Relaxed structures: Pmmn Cu3Sn(100) on R-3c LaAlO3(0001)

2 cells of Cu3Sn(100) on 2 of LaAlO3(0001), with [010] along [2-1-10]; the film is strained by −2.0% and −2.6% in the plane and +2.7% along its normal. The learned potential PET-MAD placed the film on the substrate, for up to three pairs of terminations. DFT then relaxed up to 6 Å on each side of the interface, with the rest of the substrate held and the rest of the film rigid, and the same atoms of each slab alone.

The interface (18 Al, 36 Cu, 18 La, 54 O and 12 Sn atoms), relaxed in r2SCAN+rVV10:
138
Lattice="-2.6748 4.6329 0 -8.0244 -4.6329 0 0 0 48" pbc="T T F"
O -5.95 2.6 7.202
La -5.327 -2.929 7.462
O -6.594 -0.942 7.626
O -9.304 -0.268 7.765
Al -8.057 -1.295 8.643
Al -5.385 3.041 8.74
O -2.523 -0.035 9.538
O -6.782 -2.535 9.6
O -9.333 -2.216 9.625
La -10.658 -0.005 9.619
O -4.114 2.171 9.595
O -4.148 -2.184 9.662
La -5.385 -0.006 9.706
O -7.773 -0.012 9.874
Al -2.652 1.532 10.593
Al -5.378 -3.07 10.786
La -8.071 -1.582 11.835
O -5.556 -1.486 11.788
O -3.944 0.643 11.778
O -1.303 0.866 11.818
O -2.798 3.088 11.779
La -2.634 -1.514 11.877
O -9.307 0.681 11.863
O -6.605 1.007 11.891
Al -5.362 0.017 12.908
Al 0 0.002 12.899
O -7.874 -3.089 13.998
La -5.35 -3.089 13.998
O -9.437 -0.902 13.998
O -4.087 -0.902 13.998
O -6.762 -0.642 13.998
O -1.413 -0.642 13.998
O -5.199 1.544 13.998
La -2.675 1.544 13.998
Al -8.024 -1.544 15.086
Al -2.675 -1.544 15.086
O -6.612 -2.186 16.175
O -8.175 0 16.175
La -5.35 0 16.175
O -2.825 0 16.175
La 0 0 16.175
O -6.612 2.186 16.175
O -1.262 2.186 16.175
O -3.937 2.447 16.175
Al -5.35 -3.089 17.264
Al -2.675 1.544 17.264
O -6.762 -3.73 18.353
La -8.024 -1.544 18.353
O -5.199 -1.544 18.353
La -2.675 -1.544 18.353
O -6.762 0.642 18.353
O -1.413 0.642 18.353
O -4.087 0.902 18.353
O -2.524 3.089 18.353
Al -5.35 0 19.442
Al 0 0 19.442
O -8.175 -3.089 20.531
La -5.35 -3.089 20.531
O -6.612 -0.902 20.531
O -9.287 -0.642 20.531
O -3.937 -0.642 20.531
O -5.5 1.544 20.531
La -2.675 1.544 20.531
O -3.937 3.73 20.531
Al -8.034 -1.533 21.628
Al -5.339 3.08 21.644
La -5.378 -0.022 22.642
La -7.992 -4.602 22.693
O -7.925 0.038 22.698
O -2.447 -0.035 22.736
O -4.105 2.079 22.672
O -1.411 2.439 22.678
O -6.747 -2.364 22.761
O -4.113 -2.15 22.76
Al -2.644 1.518 23.765
Al -5.385 -3.071 23.909
O -2.924 3.075 24.716
O -6.607 0.841 24.822
La -8.044 -1.495 24.903
O -3.852 0.539 24.881
O -9.377 0.635 24.859
O -1.183 1.044 24.927
La -5.329 3.031 24.95
O -5.5 -1.545 25.112
Al -5.346 0.079 25.764
Al -2.686 4.448 25.861
O -1.495 -0.573 26.848
O -9.473 -1.11 26.858
O -5.041 1.129 27.096
La -2.652 1.476 27.119
Sn -9.405 -0.656 29.233
Sn -5.467 1.575 29.296
Cu -5.431 -3.019 29.748
Cu -1.457 -0.679 29.697
Cu -8.231 -3.057 29.788
Cu -4.195 -0.789 29.829
Cu -6.775 -0.705 29.789
Cu -2.785 1.783 29.994
Sn -6.797 -2.291 31.92
Sn -2.778 0.032 31.938
Cu -0.073 -0.04 31.897
Cu -5.492 0.101 31.941
Cu -4.125 -2.312 31.981
Cu -8.064 0.08 31.954
Cu -4.067 2.41 32.039
Cu -1.451 2.384 32.032
Cu -8.225 -3.072 34.195
Cu -5.453 -3.005 34.178
Cu -4.22 -0.764 34.189
Sn -9.463 -0.693 34.181
Cu -6.773 -0.733 34.153
Cu -1.438 -0.674 34.175
Sn -5.458 1.603 34.188
Cu -2.763 1.6 34.193
Sn -6.824 -2.267 36.378
Cu -4.161 -2.273 36.403
Cu -5.5 0.043 36.403
Sn -2.812 0.05 36.378
Cu -0.149 0.043 36.403
Cu -8.044 0.118 36.419
Cu -4.032 2.435 36.419
Cu -1.487 2.36 36.403
Cu -8.188 -3.051 38.582
Cu -5.488 -2.976 38.595
Cu -6.772 -0.754 38.595
Sn -9.481 -0.711 38.574
Cu -4.176 -0.735 38.582
Cu -1.476 -0.66 38.595
Sn -5.469 1.606 38.574
Cu -2.76 1.563 38.595
Cu -4.154 -2.254 40.702
Cu -5.478 0.041 40.701
Cu -8.07 0.104 40.702
Cu -0.141 0.063 40.702
Cu -4.058 2.42 40.702
Cu -1.466 2.358 40.701
Sn -6.814 -2.257 41.04
Sn -2.802 0.059 41.04

The strained slab of Pmmn Cu3Sn(100) alone (36 Cu and 12 Sn atoms), relaxed in r2SCAN+rVV10:
48
Lattice="-2.6748 4.6329 0 -8.0244 -4.6329 0 0 0 25.6" pbc="T T F"
Sn -9.328 -0.822 7.03
Sn -5.316 1.494 7.03
Cu -8.068 -3.183 7.339
Cu -4.056 -0.867 7.339
Cu -6.637 -0.82 7.337
Cu -7.981 1.508 7.337
Cu -2.625 1.497 7.337
Cu -3.968 3.824 7.337
Sn -6.663 -2.372 9.472
Sn -2.651 -0.055 9.472
Cu -7.946 -0.024 9.459
Cu -5.354 -0.004 9.471
Cu -6.633 2.211 9.471
Cu -3.934 2.292 9.459
Cu -1.342 2.313 9.471
Cu -2.62 4.527 9.471
Cu -8.085 -3.193 11.668
Cu -4.073 -0.876 11.668
Sn -9.297 -0.804 11.707
Cu -6.621 -0.805 11.669
Cu -7.96 1.513 11.669
Sn -5.285 1.512 11.706
Cu -2.609 1.512 11.669
Cu -3.947 3.83 11.669
Sn -6.672 -2.377 13.87
Cu -5.347 -0.067 13.895
Sn -2.659 -0.061 13.87
Cu -7.892 0.008 13.911
Cu -6.684 2.249 13.895
Cu -1.335 2.249 13.895
Cu -3.879 2.324 13.911
Cu -2.672 4.565 13.895
Cu -8.035 -3.162 16.074
Cu -6.619 -0.864 16.087
Sn -9.329 -0.821 16.066
Cu -4.023 -0.845 16.074
Cu -8.01 1.546 16.087
Sn -5.317 1.495 16.066
Cu -2.607 1.452 16.087
Cu -3.998 3.862 16.087
Cu -5.326 -0.069 18.194
Cu -7.918 -0.007 18.194
Cu -1.313 2.247 18.194
Cu -6.676 2.269 18.195
Cu -3.906 2.31 18.194
Cu -2.664 4.585 18.195
Sn -6.662 -2.368 18.532
Sn -2.65 -0.051 18.532
